Relaxed surfaces of La5Si4 (P41212)

Miller indices refer to the conventional cell with roughly a = 8.0 Å, c = 15.4 Å. A slab's termination, or an adsorbate's site, needn't be the most stable one. Unless it was free, the lattice is the bulk crystal's, which may come from another functional.

A (001) slab (20 La and 16 Si atoms, net moment 4.9 μB), relaxed in r2SCAN with the first 14 atoms held:
36
Lattice="8.0482 0 0 0 8.0482 0 0 0 30.7101" pbc="T T F"
Si 6.472 1.372 12.444
La 4.113 7.078 12.594
Si 1.694 4.665 12.688
La 4.205 3.009 13.72
La 7.867 7.033 13.736
Si 2.33 0.641 14.768
La 7.96 3.054 14.863
Si 5.6 5.396 15.012
La 2.475 5.573 15.698
Si 2.652 2.448 16.383
La 4.995 0.089 16.533
Si 7.407 5.718 16.627
La 1.015 0.181 17.659
La 5.039 3.843 17.675
La 5.9 3.117 8.028
Si 0.534 2.226 8.873
La 3.009 8.006 8.86
Si 5.048 5.776 9.162
La 2.78 4.073 9.81
La 7.019 7.895 9.777
Si 4.692 1.749 10.77
La 7.065 4.137 11.02
Si 1.376 6.524 11.088
La 1.549 1.588 11.776
La 1.061 3.9 18.816
Si 3.367 6.342 18.779
Si 6.705 1.592 18.967
La 6.499 6.53 19.517
Si 1.568 6.694 20.391
Si 6.357 3.42 20.494
La 4.077 0.881 20.629
Si 2.091 2.891 21.433
La 3.966 5.017 21.689
La 8.041 0.994 21.76
La 0.076 4.958 22.436
Si 5.979 7.042 22.402

A (221) slab (80 La and 64 Si atoms, net moment 33.5 μB), relaxed in r2SCAN with the first 54 atoms held:
144
Lattice="11.3819 0 0 5.691 32.0207 0 0 0 28.921" pbc="T T F"
La 3.594 6.946 12.082
La 5.691 14.104 12.076
La 10.792 0.074 12.239
La 12.228 24.071 12.249
La 13.478 14.92 12.255
Si 13.483 21.119 12.33
La 4.845 0.012 12.489
Si 4.497 17.081 12.523
La 7.913 17.175 12.535
Si 11.238 17.324 12.55
La 6.281 24.041 12.504
Si 14.988 29.349 12.457
Si 12.576 9.064 12.588
La 9.16 9.156 12.609
Si 5.835 9.302 12.647
Si 9.281 22.948 12.661
Si 7.776 30.698 12.7
La 7.881 1.853 13.42
Si 2.085 5.029 14.14
Si 3.59 12.779 14.18
Si 11.526 26.426 14.194
La 14.851 26.571 14.232
La 11.972 11.686 14.337
Si 5.547 18.403 14.291
Si 10.188 18.646 14.318
La 13.604 18.552 14.306
Si 6.885 26.663 14.253
La 4.845 3.695 14.352
Si 9.297 6.378 14.384
Si 7.792 14.609 14.51
La 10.792 3.633 14.601
La 6.537 11.656 14.592
La 7.788 20.807 14.586
La 3.501 9.606 14.82
La 11.382 21.623 14.765
La 9.285 28.781 14.759
La 14.976 22.451 14.882
La 5.691 29.608 14.876
La 6.537 7.555 15.049
La 10.792 15.578 15.04
Si 7.792 4.603 15.13
La 13.478 30.425 15.055
Si 10.188 0.565 15.323
La 2.222 0.659 15.335
La 11.972 7.525 15.304
Si 9.297 12.833 15.257
La 4.845 15.517 15.289
Si 5.547 0.808 15.35
Si 12.576 24.569 15.388
La 9.16 24.661 15.409
Si 5.835 24.806 15.447
Si 3.59 6.432 15.461
Si 13.467 14.182 15.501
La 7.881 17.358 16.221
La 2.251 2.746 7.986
La 10.498 4.777 8.805
La 5.109 4.718 8.919
Si 7.77 5.997 8.876
Si 3.596 7.367 9.076
La 11.17 30.713 9.313
La 9.187 10.709 9.435
La 12.247 8.53 9.49
Si 2.095 5.535 9.603
La 6.265 8.522 9.643
Si 4.5 1.597 9.707
Si 11.298 1.916 9.687
La 7.693 31.544 9.735
La 7.926 1.713 9.881
Si 9.274 7.518 10
La 13.528 18.298 10.819
Si 11.501 10.946 11.322
Si 5.558 2.976 11.446
Si 6.923 11.15 11.433
Si 9.299 29.335 11.394
La 2.239 3.092 11.541
Si 10.171 3.17 11.479
La 3.465 11.042 11.53
La 10.512 20.236 11.577
Si 7.756 21.427 11.601
La 6.318 28.203 11.574
Si 13.418 31.143 11.693
La 5.098 20.229 11.76
La 7.759 5.324 11.866
Si 14.999 22.918 11.89
La 9.267 26.166 11.913
La 12.245 28.272 11.87
La 11.382 6.117 12.018
La 9.385 13.259 12.148
La 7.919 2.044 17.018
Si 13.474 20.41 16.988
Si 15.002 28.33 17.009
Si 11.146 1.956 17.101
Si 4.586 2.187 17.076
Si 5.881 9.984 17.083
Si 12.538 10.111 17.102
Si 7.821 30.079 17.139
La 2.086 4.189 17.2
La 4.85 19.1 17.208
Si 9.238 21.837 17.23
La 9.182 10.017 17.256
La 11.966 27.215 17.268
La 10.742 19.097 17.417
La 6.553 27.154 17.437
La 3.613 12.225 17.456
La 9.282 6.082 17.551
La 11.381 13.08 17.626
La 14.883 25.104 17.58
La 5.686 5.094 17.736
La 7.772 13.957 17.777
La 6.463 22.99 17.816
Si 9.296 28.326 17.867
La 10.658 31.109 17.931
Si 7.717 20.069 18.025
La 11.971 22.947 18.029
La 16.366 31.131 18.051
Si 6.807 8.027 18.161
La 3.485 8.223 18.178
Si 10.223 16.042 18.178
Si 5.488 16.145 18.227
Si 13.525 29.864 18.188
Si 11.647 8.17 18.28
Si 14.972 21.807 18.327
La 13.575 16.078 18.352
Si 9.273 12.008 19.668
Si 5.769 25.376 19.849
Si 12.562 25.425 19.816
Si 13.487 13.358 19.915
La 7.882 17.385 19.88
Si 4.565 17.583 19.942
Si 11.105 17.435 19.965
La 13.439 19.627 20.048
La 9.134 25.432 19.981
La 14.68 27.607 20.004
La 12.141 10.553 20.143
La 6.469 10.677 20.085
Si 3.662 11.605 20.448
La 9.234 21.575 20.388
La 5.706 20.51 20.568
Si 7.72 13.457 20.792
La 4.904 14.446 20.794
Si 6.785 23.41 20.807
La 10.629 14.546 20.873
La 14.819 23.527 20.895
Si 11.449 23.614 20.905

A (102) slab (40 La and 32 Si atoms, net moment 16.4 μB), relaxed in r2SCAN:
72
Lattice="8.0482 0 0 0 22.524 0 0 0 27.3305" pbc="T T F"
Si 1.746 6.988 8.04
La 8.046 4.651 8.7
La 7.331 8.669 8.785
La 1.099 20.044 8.875
Si 0.544 11.393 9.202
La 3.018 9.411 9.349
Si 2.484 0.22 9.444
La 5.019 20.946 9.429
Si 2.104 2.588 9.49
La 5.614 12.107 9.523
La 3.943 5.248 9.564
Si 1.641 17.11 9.585
La 6.546 17.577 9.626
La 0.305 14.419 10.066
Si 2.463 12.328 10.31
Si 1.378 6.887 10.37
Si 3.468 18.431 10.429
La 7.934 0.899 10.962
La 3.882 15.274 11.031
Si 6.436 3.791 11.231
Si 5.416 9.334 11.308
Si 7.357 20.196 11.395
La 4.14 1.709 11.622
La 1.503 4.211 12.024
La 6.956 6.751 12.117
La 0.097 10.717 12.127
La 2.506 21.03 12.065
Si 6.688 15.887 12.285
Si 5.608 21.621 12.336
Si 6.361 13.46 12.363
La 1.032 17.767 12.491
Si 4.614 4.673 12.617
La 3.861 11.595 12.871
La 3.018 7.527 12.98
La 5.046 18.621 13.153
Si 1.651 1.269 13.585
Si 5.675 9.149 13.746
La 1.022 14.321 14.177
La 7.043 2.891 14.351
La 7.885 21.347 14.459
Si 0.589 5.745 14.713
La 5.056 15.175 14.84
Si 1.584 11.321 14.994
Si 2.664 17.055 15.046
Si 2.337 19.482 14.967
La 2.932 3.667 15.214
La 4.121 22.225 15.204
La 5.527 6.207 15.306
La 6.53 11.912 15.265
La 0.115 8.709 15.708
Si 3.333 12.747 15.935
Si 1.392 1.084 16.023
Si 2.412 6.627 16.1
La 7.906 17.668 16.299
La 3.909 9.52 16.369
Si 7.492 14.511 16.901
Si 5.402 3.532 16.961
Si 6.488 20.614 17.02
La 4.33 18.523 17.265
La 2.521 15.365 17.704
Si 5.665 15.832 17.746
La 7.968 5.17 17.767
Si 6.128 7.83 17.84
La 1.59 20.835 17.808
Si 6.508 10.198 17.887
La 0.995 11.996 17.902
La 7.042 1.007 17.982
Si 4.568 21.549 18.129
La 3.307 1.749 18.546
La 5.124 12.898 18.455
La 4.021 5.767 18.63
Si 5.77 3.43 19.29
